Relaxed structures from a DFT study of MeOH adsorbed on bare α-Al2O3(0001)

They can include metastable forms and reference structures, such as a clean host or a free molecule. Learned potentials proposed many of the starting structures, and made any amorphous part.

A slab (Al56CH4O85), relaxed in r2SCAN+rVV10 with the first 35 atoms held:
146
Lattice="12.5758 0 0 -6.2879 10.891 0 0 0 24" pbc="T T F"
Al 0.001 0 5
Al 8.085 1.556 5
Al 3.594 3.112 5
Al -0.897 4.668 5
Al 7.187 6.224 5
Al 2.696 7.78 5
Al -1.796 9.335 5
O 11.002 0.59 5.137
O 1.299 1.069 5.137
O 3.871 1.453 5.137
O 6.511 2.146 5.137
O 9.383 2.625 5.137
O -0.621 3.009 5.137
O 2.019 3.702 5.137
O 4.892 4.181 5.137
O 7.464 4.565 5.137
O -2.472 5.258 5.137
O 0.401 5.737 5.137
O 2.972 6.121 5.137
O 5.612 6.814 5.137
O -4.091 7.293 5.137
O -1.519 7.677 5.137
O 1.121 8.369 5.137
O 3.994 8.848 5.137
O 6.565 9.233 5.137
O -3.37 9.925 5.137
O -0.498 10.404 5.137
O 2.074 10.789 5.137
Al 5.391 1.038 6.002
Al 0.899 2.594 6.002
Al 8.984 4.149 6.002
Al 4.492 5.705 6.002
Al 0.001 7.261 6.002
Al -4.49 8.817 6.002
Al 3.594 10.373 6.002
Al 2.694 0.52 6.284
Al 10.782 2.075 6.285
Al 6.289 3.631 6.283
Al 1.796 5.185 6.284
Al -2.694 6.742 6.284
Al 5.391 8.299 6.284
Al 0.9 9.854 6.283
O 4.278 0.061 7.282
O 6.792 0.562 7.283
O 9.594 0.934 7.282
O -0.216 1.618 7.278
O 2.302 2.115 7.278
O 5.102 2.493 7.283
O 7.868 3.173 7.284
O 10.38 3.674 7.277
O 0.612 4.048 7.278
O 3.383 4.734 7.278
O 5.894 5.229 7.283
O 8.694 5.602 7.281
O -1.113 6.286 7.281
O 1.405 6.786 7.284
O 4.204 7.158 7.284
O 6.971 7.839 7.283
O -3.087 8.338 7.283
O -0.287 8.714 7.284
O 2.48 9.397 7.283
O 4.997 9.896 7.284
O -4.777 10.263 7.277
Al 0.007 0.003 8.177
Al 8.088 1.556 8.179
Al 3.587 3.115 8.173
Al -0.899 4.662 8.173
Al 7.188 6.222 8.179
Al 2.698 7.782 8.18
Al -1.797 9.336 8.179
Al 5.389 1.04 8.575
Al 0.897 2.593 8.607
Al 8.984 4.148 8.582
Al 4.493 5.706 8.576
Al 0.001 7.259 8.576
Al -4.492 8.816 8.58
Al 3.599 10.376 8.583
O 8.377 0.105 9.479
O 11.176 0.478 9.483
O 1.113 0.956 9.454
O 3.888 1.659 9.475
O 6.677 2.031 9.486
O 9.198 2.534 9.484
O -0.625 3.225 9.458
O 2.208 3.6 9.454
O 4.706 4.1 9.492
O 7.476 4.771 9.48
O -2.304 5.145 9.479
O 0.216 5.65 9.478
O 2.991 6.32 9.493
O 5.78 6.697 9.485
O 8.3 7.2 9.482
O -1.502 7.883 9.483
O 1.291 8.251 9.486
O 3.807 8.757 9.48
O 6.582 9.434 9.485
O -3.2 9.809 9.482
O -0.683 10.319 9.484
Al 2.679 0.531 10.471
Al 10.804 2.08 10.485
Al 6.285 3.63 10.482
Al 1.786 5.166 10.474
Al -2.693 6.737 10.477
Al 5.393 8.306 10.48
Al 0.903 9.857 10.479
Al 0.008 0.023 10.762
Al 8.096 1.558 10.761
Al 3.57 3.105 10.751
Al -0.891 4.653 10.751
Al 7.188 6.222 10.762
Al 2.695 7.777 10.765
Al -1.801 9.34 10.761
O 6.973 0.449 11.621
O 9.614 1.144 11.627
O -0.375 1.545 11.619
O 2.443 2.002 11.581
O 5.098 2.698 11.627
O 7.683 3.079 11.626
O -2.014 3.56 11.631
O 0.623 4.232 11.598
O 6.068 5.112 11.624
O 8.707 5.807 11.625
O -1.296 6.183 11.619
O 1.575 6.663 11.629
O 4.216 7.366 11.624
O 6.785 7.745 11.624
O -2.915 8.224 11.623
O -0.277 8.925 11.62
O 2.299 9.304 11.624
O 5.176 9.791 11.623
O -4.767 10.479 11.635
O -2.203 10.864 11.624
Al 5.393 1.037 11.688
Al 8.984 4.147 11.74
O 3.183 4.623 11.651
Al 4.488 5.701 11.675
Al -0.002 7.262 11.696
Al -4.493 8.816 11.723
Al 3.599 10.375 11.746
Al 0.904 2.596 12.043
O 1.204 2.975 13.885
H 1.262 3.943 13.863
H 3.282 2.828 14.054
H 2.35 1.348 14.358
C 2.389 2.42 14.525
H 2.344 2.651 15.587

A slab (Al56CH4O85), relaxed in r2SCAN+rVV10 with the first 35 atoms held:
146
Lattice="12.5758 0 0 -6.2879 10.891 0 0 0 24" pbc="T T F"
Al 0.001 0 5
Al 8.085 1.556 5
Al 3.594 3.112 5
Al -0.897 4.668 5
Al 7.187 6.224 5
Al 2.696 7.78 5
Al -1.796 9.335 5
O 11.002 0.59 5.137
O 1.299 1.069 5.137
O 3.871 1.453 5.137
O 6.511 2.146 5.137
O 9.383 2.625 5.137
O -0.621 3.009 5.137
O 2.019 3.702 5.137
O 4.892 4.181 5.137
O 7.464 4.565 5.137
O -2.472 5.258 5.137
O 0.401 5.737 5.137
O 2.972 6.121 5.137
O 5.612 6.814 5.137
O -4.091 7.293 5.137
O -1.519 7.677 5.137
O 1.121 8.369 5.137
O 3.994 8.848 5.137
O 6.565 9.233 5.137
O -3.37 9.925 5.137
O -0.498 10.404 5.137
O 2.074 10.789 5.137
Al 5.391 1.038 6.002
Al 0.899 2.594 6.002
Al 8.984 4.149 6.002
Al 4.492 5.705 6.002
Al 0.001 7.261 6.002
Al -4.49 8.817 6.002
Al 3.594 10.373 6.002
Al 2.695 0.521 6.284
Al 10.782 2.075 6.284
Al 6.289 3.631 6.283
Al 1.796 5.185 6.284
Al -2.694 6.741 6.284
Al 5.391 8.298 6.284
Al 0.899 9.854 6.283
O 4.277 0.059 7.284
O 6.793 0.561 7.284
O 9.593 0.933 7.282
O -0.216 1.618 7.278
O 2.303 2.115 7.278
O 5.102 2.49 7.281
O 7.868 3.174 7.284
O 10.38 3.674 7.277
O 0.611 4.047 7.278
O 3.383 4.734 7.276
O 5.895 5.23 7.281
O 8.694 5.603 7.283
O -1.113 6.285 7.283
O 1.403 6.785 7.283
O 4.204 7.16 7.284
O 6.972 7.841 7.283
O -3.088 8.34 7.284
O -0.287 8.714 7.283
O 2.481 9.397 7.282
O 4.998 9.895 7.283
O -4.777 10.264 7.278
Al 0.007 0.005 8.174
Al 8.087 1.557 8.179
Al 3.589 3.117 8.172
Al -0.898 4.662 8.177
Al 7.186 6.223 8.179
Al 2.695 7.779 8.179
Al -1.795 9.333 8.18
Al 5.389 1.039 8.575
Al 0.899 2.596 8.607
Al 8.984 4.151 8.582
Al 4.491 5.706 8.581
Al 0.001 7.256 8.583
Al -4.491 8.816 8.576
Al 3.597 10.373 8.576
O 8.38 0.102 9.483
O 11.172 0.474 9.479
O 1.113 0.958 9.456
O 3.889 1.657 9.477
O 6.679 2.029 9.484
O 9.197 2.534 9.481
O -0.625 3.224 9.458
O 2.21 3.6 9.453
O 4.71 4.094 9.48
O 7.476 4.772 9.481
O -2.304 5.144 9.483
O 0.216 5.642 9.481
O 2.987 6.326 9.485
O 5.783 6.699 9.481
O 8.3 7.205 9.485
O -1.506 7.885 9.48
O 1.293 8.254 9.479
O 3.81 8.762 9.485
O 6.587 9.434 9.491
O -3.207 9.81 9.492
O -0.686 10.317 9.488
Al 2.681 0.54 10.474
Al 10.798 2.082 10.475
Al 6.284 3.633 10.479
Al 1.789 5.165 10.482
Al -2.688 6.736 10.479
Al 5.391 8.302 10.481
Al 0.899 9.85 10.479
Al 3.576 3.114 10.749
Al 0.006 0.024 10.754
Al 8.092 1.559 10.761
Al -0.881 4.65 10.762
Al 7.186 6.223 10.761
Al 2.691 7.77 10.76
Al -1.8 9.338 10.765
O 6.969 0.446 11.62
O 9.612 1.144 11.624
O -0.387 1.546 11.601
O 2.45 2.017 11.586
O 5.103 2.701 11.621
O 7.683 3.081 11.623
O -2.014 3.558 11.632
O 0.631 4.223 11.613
O 3.192 4.632 11.634
O 6.067 5.115 11.626
O 8.706 5.81 11.624
O -1.294 6.182 11.622
O 1.574 6.663 11.626
O 4.215 7.368 11.625
O 6.783 7.747 11.623
O -2.915 8.225 11.624
O -0.278 8.917 11.624
O 2.292 9.297 11.621
O 5.177 9.794 11.625
O -4.772 10.49 11.648
O -2.205 10.864 11.631
Al 5.391 1.04 11.687
Al 8.985 4.15 11.733
Al 4.49 5.706 11.726
Al 0 7.256 11.745
Al -4.493 8.821 11.676
Al 3.592 10.37 11.694
Al 0.903 2.592 12.044
O 0.874 2.191 13.904
H 2.445 0.811 13.959
H 0.179 1.518 13.961
H 2.831 2.486 14.414
C 2.103 1.686 14.509
H 1.902 1.47 15.556

A slab (Al56CH4O85), relaxed in r2SCAN+rVV10 with the first 35 atoms held:
146
Lattice="12.5758 0 0 -6.2879 10.891 0 0 0 24" pbc="T T F"
Al 0.001 0 5
Al 8.085 1.556 5
Al 3.594 3.112 5
Al -0.897 4.668 5
Al 7.187 6.224 5
Al 2.696 7.78 5
Al -1.796 9.335 5
O 11.002 0.59 5.137
O 1.299 1.069 5.137
O 3.871 1.453 5.137
O 6.511 2.146 5.137
O 9.383 2.625 5.137
O -0.621 3.009 5.137
O 2.019 3.702 5.137
O 4.892 4.181 5.137
O 7.464 4.565 5.137
O -2.472 5.258 5.137
O 0.401 5.737 5.137
O 2.972 6.121 5.137
O 5.612 6.814 5.137
O -4.091 7.293 5.137
O -1.519 7.677 5.137
O 1.121 8.369 5.137
O 3.994 8.848 5.137
O 6.565 9.233 5.137
O -3.37 9.925 5.137
O -0.498 10.404 5.137
O 2.074 10.789 5.137
Al 5.391 1.038 6.002
Al 0.899 2.594 6.002
Al 8.984 4.149 6.002
Al 4.492 5.705 6.002
Al 0.001 7.261 6.002
Al -4.49 8.817 6.002
Al 3.594 10.373 6.002
Al 2.695 0.52 6.284
Al 10.782 2.075 6.284
Al 6.289 3.631 6.283
Al 1.796 5.185 6.284
Al -2.694 6.741 6.284
Al 5.391 8.299 6.284
Al 0.899 9.854 6.283
O 4.277 0.061 7.283
O 6.792 0.562 7.283
O 9.593 0.933 7.282
O -0.216 1.618 7.278
O 2.302 2.115 7.278
O 5.102 2.492 7.283
O 7.868 3.173 7.283
O 10.38 3.674 7.277
O 0.612 4.048 7.279
O 3.383 4.734 7.277
O 5.895 5.229 7.282
O 8.695 5.603 7.282
O -1.112 6.285 7.282
O 1.405 6.786 7.284
O 4.204 7.159 7.284
O 6.971 7.839 7.284
O -3.088 8.339 7.284
O -0.287 8.714 7.284
O 2.48 9.397 7.282
O 4.997 9.895 7.283
O -4.778 10.263 7.278
Al 0.006 0.004 8.175
Al 8.086 1.557 8.178
Al 3.588 3.116 8.174
Al -0.898 4.662 8.176
Al 7.188 6.222 8.179
Al 2.697 7.781 8.18
Al -1.796 9.335 8.179
Al 5.388 1.04 8.576
Al 0.899 2.593 8.607
Al 8.985 4.149 8.582
Al 4.492 5.705 8.575
Al 0.001 7.257 8.579
Al -4.491 8.817 8.578
Al 3.597 10.375 8.58
O 8.376 0.103 9.48
O 11.174 0.475 9.478
O 1.113 0.957 9.456
O 3.886 1.659 9.479
O 6.678 2.031 9.485
O 9.198 2.534 9.482
O -0.623 3.225 9.459
O 2.209 3.599 9.454
O 4.709 4.098 9.488
O 7.477 4.772 9.479
O -2.303 5.144 9.48
O 0.218 5.646 9.48
O 2.99 6.324 9.489
O 5.78 6.697 9.485
O 8.3 7.202 9.483
O -1.504 7.883 9.481
O 1.292 8.252 9.483
O 3.808 8.759 9.48
O 6.584 9.434 9.487
O -3.204 9.81 9.488
O -0.685 10.318 9.484
Al 2.679 0.537 10.478
Al 10.8 2.079 10.479
Al 6.286 3.631 10.48
Al 1.789 5.166 10.478
Al -2.689 6.736 10.478
Al 5.392 8.305 10.48
Al 0.9 9.855 10.478
Al 0.006 0.02 10.756
Al 8.093 1.558 10.76
Al 3.57 3.108 10.753
Al -0.883 4.651 10.758
Al 7.191 6.222 10.762
Al 2.693 7.776 10.763
Al -1.801 9.339 10.762
O 6.969 0.448 11.62
O 9.611 1.144 11.624
O -0.385 1.538 11.608
O 2.441 2.014 11.592
O 5.099 2.7 11.625
O 7.684 3.079 11.624
O -2.012 3.557 11.629
O 0.632 4.23 11.609
O 3.19 4.633 11.635
O 6.072 5.113 11.624
O 8.709 5.807 11.625
O -1.294 6.182 11.62
O 1.576 6.664 11.629
O 4.216 7.37 11.623
O 6.786 7.746 11.623
O -2.914 8.224 11.623
O -0.277 8.922 11.622
O 2.296 9.303 11.623
O 5.176 9.791 11.623
O -4.772 10.484 11.643
O -2.205 10.865 11.626
Al 5.391 1.04 11.694
Al 8.987 4.147 11.737
Al 4.494 5.706 11.672
Al -0.001 7.26 11.719
Al -4.491 8.819 11.699
Al 3.597 10.374 11.727
Al 0.886 2.594 12.038
O 0.991 2.557 13.932
H 1.926 4.366 14.034
H 1.079 1.649 14.246
H 3.026 2.981 14.193
C 2.058 3.386 14.484
H 1.938 3.427 15.564
